Relaxed crystal structures

Mg6AlO8 (Fm-3m), relaxed in r2SCAN:
{"group": "Fm-3m", "cell": {"a": 8.354}, "sites": [["Mg", "24d", 0, 0.25, 0.25], ["Al", "4a", 0, 0, 0], ["O", "8c", 0.25, 0.25, 0.25], ["O", "24e", 0.2283, 0, 0]]}

Mg3Al2O6 (R-3m), relaxed in r2SCAN:
{"group": "R-3m", "cell": {"a": 2.998, "c": 42.397}, "sites": [["Mg", "3a", 0, 0, 0], ["Mg", "6c", 0, 0, 0.7238], ["Al", "6c", 0, 0, 0.1234], ["O", "6c", 0, 0, 0.3619], ["O", "6c", 0, 0, 0.0836], ["O", "6c", 0, 0, 0.8036]]}

Mg3Al2O6 (R-3m), relaxed in r2SCAN:
{"group": "R-3m", "cell": {"a": 6.05, "c": 41.26}, "sites": [["Mg", "3a", 0, 0, 0], ["Mg", "9e", 0.5, 0, 0], ["Al", "6c", 0, 0, 0.7252], ["Mg", "18h", 0.4991, 0.5009, 0.7261], ["Mg", "6c", 0, 0, 0.1265], ["Al", "18h", 0.4994, 0.5006, 0.1256], ["O", "6c", 0, 0, 0.3631], ["O", "18h", 0.4908, 0.5092, 0.3624], ["O", "6c", 0, 0, 0.0811], ["O", "18h", 0.5127, 0.4873, 0.0831], ["O", "6c", 0, 0, 0.8051], ["O", "18h", 0.5111, 0.4889, 0.8039]]}

Mg7AlO7 (P4/mmm), relaxed in r2SCAN:
{"group": "P4/mmm", "cell": {"a": 2.971, "c": 16.874}, "sites": [["Al", "1b", 0, 0, 0.5], ["Mg", "1a", 0, 0, 0], ["O", "1c", 0.5, 0.5, 0], ["O", "2g", 0, 0, 0.1246], ["Mg", "2h", 0.5, 0.5, 0.1247], ["Mg", "2g", 0, 0, 0.2489], ["O", "2h", 0.5, 0.5, 0.2496], ["O", "2g", 0, 0, 0.3727], ["Mg", "2h", 0.5, 0.5, 0.3763]]}

Mg12O11 (P4/mmm), relaxed in r2SCAN:
{"group": "P4/mmm", "cell": {"a": 2.976, "c": 25.44}, "sites": [["Mg", "1b", 0, 0, 0.5], ["Mg", "1a", 0, 0, 0], ["O", "1c", 0.5, 0.5, 0], ["O", "2g", 0, 0, 0.0826], ["Mg", "2h", 0.5, 0.5, 0.0826], ["Mg", "2g", 0, 0, 0.1652], ["O", "2h", 0.5, 0.5, 0.1652], ["O", "2g", 0, 0, 0.2478], ["Mg", "2h", 0.5, 0.5, 0.2478], ["Mg", "2g", 0, 0, 0.3303], ["O", "2h", 0.5, 0.5, 0.3304], ["O", "2g", 0, 0, 0.4129], ["Mg", "2h", 0.5, 0.5, 0.4133]]}

Mg15O14 (P4/mmm), relaxed in r2SCAN:
{"group": "P4/mmm", "cell": {"a": 4.167, "c": 17.47}, "sites": [["Mg", "1b", 0, 0, 0.5], ["Mg", "1a", 0, 0, 0], ["Mg", "1c", 0.5, 0.5, 0], ["O", "2f", 0, 0.5, 0], ["O", "2g", 0, 0, 0.1211], ["O", "2h", 0.5, 0.5, 0.1209], ["Mg", "4i", 0, 0.5, 0.121], ["Mg", "2g", 0, 0, 0.2415], ["Mg", "2h", 0.5, 0.5, 0.2424], ["O", "4i", 0, 0.5, 0.2422], ["O", "2g", 0, 0, 0.3726], ["O", "2h", 0.5, 0.5, 0.3587], ["Mg", "4i", 0, 0.5, 0.3641]]}

Mg29O28 (P4/mmm), relaxed in r2SCAN:
{"group": "P4/mmm", "cell": {"a": 5.89, "c": 17.49}, "sites": [["Mg", "1b", 0, 0, 0.5], ["Mg", "1a", 0, 0, 0], ["Mg", "1c", 0.5, 0.5, 0], ["Mg", "2f", 0, 0.5, 0], ["O", "4j", 0.2502, 0.2502, 0], ["O", "2g", 0, 0, 0.1206], ["O", "2h", 0.5, 0.5, 0.1213], ["O", "4i", 0, 0.5, 0.1209], ["Mg", "8r", 0.25, 0.25, 0.1209], ["Mg", "2g", 0, 0, 0.2409], ["Mg", "2h", 0.5, 0.5, 0.2419], ["Mg", "4i", 0, 0.5, 0.2423], ["O", "8r", 0.2485, 0.2485, 0.2419], ["O", "2g", 0, 0, 0.3746], ["O", "2h", 0.5, 0.5, 0.3623], ["O", "4i", 0, 0.5, 0.3613], ["Mg", "8r", 0.2539, 0.2539, 0.3629]]}

Mg16O15 (Pmmm), relaxed in r2SCAN:
{"group": "Pmmm", "cell": {"a": 8.795, "b": 2.95, "c": 13.122}, "sites": [["Mg", "1c", 0, 0, 0.5], ["O", "1a", 0, 0, 0], ["O", "2i", 0.3326, 0, 0], ["Mg", "1f", 0.5, 0.5, 0], ["Mg", "2k", 0.1663, 0.5, 0], ["Mg", "2q", 0, 0, 0.1619], ["Mg", "4w", 0.3334, 0, 0.1612], ["O", "2t", 0.5, 0.5, 0.16], ["O", "4x", 0.1659, 0.5, 0.1619], ["O", "2q", 0, 0, 0.3269], ["O", "4w", 0.3346, 0, 0.3223], ["Mg", "2t", 0.5, 0.5, 0.3205], ["Mg", "4x", 0.1708, 0.5, 0.3227]]}

Mg21O20 (Pmmm), relaxed in r2SCAN:
{"group": "Pmmm", "cell": {"a": 11.717, "b": 2.943, "c": 13.135}, "sites": [["Mg", "1c", 0, 0, 0.5], ["O", "1a", 0, 0, 0], ["O", "2i", 0.2495, 0, 0], ["O", "1b", 0.5, 0, 0], ["Mg", "2k", 0.1247, 0.5, 0], ["Mg", "2k", 0.375, 0.5, 0], ["Mg", "2q", 0, 0, 0.1621], ["Mg", "4w", 0.2501, 0, 0.1614], ["Mg", "2s", 0.5, 0, 0.161], ["O", "4x", 0.1245, 0.5, 0.162], ["O", "4x", 0.3751, 0.5, 0.1605], ["O", "2q", 0, 0, 0.3269], ["O", "4w", 0.2513, 0, 0.3226], ["O", "2s", 0.5, 0, 0.3237], ["Mg", "4x", 0.1283, 0.5, 0.3229], ["Mg", "4x", 0.3756, 0.5, 0.3207]]}

Mg26O25 (Pmmm), relaxed in r2SCAN:
{"group": "Pmmm", "cell": {"a": 14.642, "b": 2.94, "c": 13.134}, "sites": [["Mg", "1c", 0, 0, 0.5], ["O", "1a", 0, 0, 0], ["O", "2i", 0.1997, 0, 0], ["O", "2i", 0.4001, 0, 0], ["Mg", "2k", 0.0999, 0.5, 0], ["Mg", "2k", 0.3001, 0.5, 0], ["Mg", "1f", 0.5, 0.5, 0], ["Mg", "2q", 0, 0, 0.1622], ["Mg", "4w", 0.2002, 0, 0.1615], ["Mg", "4w", 0.4001, 0, 0.1613], ["O", "4x", 0.0997, 0.5, 0.1621], ["O", "4x", 0.3002, 0.5, 0.1606], ["O", "2t", 0.5, 0.5, 0.161], ["O", "2q", 0, 0, 0.3271], ["O", "4w", 0.2011, 0, 0.3227], ["O", "4w", 0.4003, 0, 0.3241], ["Mg", "4x", 0.1027, 0.5, 0.3231], ["Mg", "4x", 0.3007, 0.5, 0.321], ["Mg", "2t", 0.5, 0.5, 0.321]]}

Mg26O25 (Pmmm), relaxed in PBEsol:
{"group": "Pmmm", "cell": {"a": 14.685, "b": 2.945, "c": 13.172}, "sites": [["Mg", "1c", 0, 0, 0.5], ["O", "1a", 0, 0, 0], ["O", "2i", 0.1995, 0, 0], ["O", "2i", 0.4, 0, 0], ["Mg", "2k", 0.0998, 0.5, 0], ["Mg", "2k", 0.3001, 0.5, 0], ["Mg", "1f", 0.5, 0.5, 0], ["Mg", "2q", 0, 0, 0.1624], ["Mg", "4w", 0.2002, 0, 0.1615], ["Mg", "4w", 0.4001, 0, 0.1611], ["O", "4x", 0.0995, 0.5, 0.1624], ["O", "4x", 0.3002, 0.5, 0.1604], ["O", "2t", 0.5, 0.5, 0.1607], ["O", "2q", 0, 0, 0.3285], ["O", "4w", 0.2015, 0, 0.3225], ["O", "4w", 0.4004, 0, 0.3239], ["Mg", "4x", 0.1033, 0.5, 0.3234], ["Mg", "4x", 0.3009, 0.5, 0.3206], ["Mg", "2t", 0.5, 0.5, 0.3205]]}

Mg26O25 (P4/mmm), relaxed in r2SCAN:
{"group": "P4/mmm", "cell": {"a": 2.974, "c": 54.911}, "sites": [["Mg", "1b", 0, 0, 0.5], ["O", "1a", 0, 0, 0], ["Mg", "1c", 0.5, 0.5, 0], ["Mg", "2g", 0, 0, 0.0383], ["O", "2h", 0.5, 0.5, 0.0383], ["O", "2g", 0, 0, 0.0766], ["Mg", "2h", 0.5, 0.5, 0.0766], ["Mg", "2g", 0, 0, 0.1149], ["O", "2h", 0.5, 0.5, 0.1149], ["O", "2g", 0, 0, 0.1531], ["Mg", "2h", 0.5, 0.5, 0.1531], ["Mg", "2g", 0, 0, 0.1914], ["O", "2h", 0.5, 0.5, 0.1914], ["O", "2g", 0, 0, 0.2297], ["Mg", "2h", 0.5, 0.5, 0.2297], ["Mg", "2g", 0, 0, 0.268], ["O", "2h", 0.5, 0.5, 0.268], ["O", "2g", 0, 0, 0.3063], ["Mg", "2h", 0.5, 0.5, 0.3063], ["Mg", "2g", 0, 0, 0.3445], ["O", "2h", 0.5, 0.5, 0.3446], ["O", "2g", 0, 0, 0.3828], ["Mg", "2h", 0.5, 0.5, 0.3828], ["Mg", "2g", 0, 0, 0.4211], ["O", "2h", 0.5, 0.5, 0.4211], ["O", "2g", 0, 0, 0.4594], ["Mg", "2h", 0.5, 0.5, 0.4595]]}

Mg26O25 (R-3), relaxed in r2SCAN:
{"group": "R-3", "cell": {"a": 10.736, "c": 14.587}, "sites": [["O", "3b", 0, 0, 0.5], ["O", "18f", 0.077, 0.3085, 0.0001], ["O", "18f", 0.1539, 0.6156, 0.0001], ["O", "18f", 0.0768, 0.3075, 0.4999], ["O", "18f", 0.1533, 0.6153, 0.4994], ["Mg", "6c", 0, 0, 0.2499], ["Mg", "18f", 0.0773, 0.3078, 0.2501], ["Mg", "18f", 0.1542, 0.6156, 0.25], ["Mg", "18f", 0.9227, 0.6918, 0.2502], ["Mg", "18f", 0.8474, 0.3849, 0.2493]]}
